Relaxed crystal structures

ThHf4C5 (R-3m), relaxed in r2SCAN:
{"group": "R-3m", "cell": {"a": 3.36, "c": 41.894}, "sites": [["Th", "3a", 0, 0, 0], ["Hf", "6c", 0, 0, 0.1983], ["Hf", "6c", 0, 0, 0.4052], ["C", "3b", 0, 0, 0.5], ["C", "6c", 0, 0, 0.1034], ["C", "6c", 0, 0, 0.2928]]}
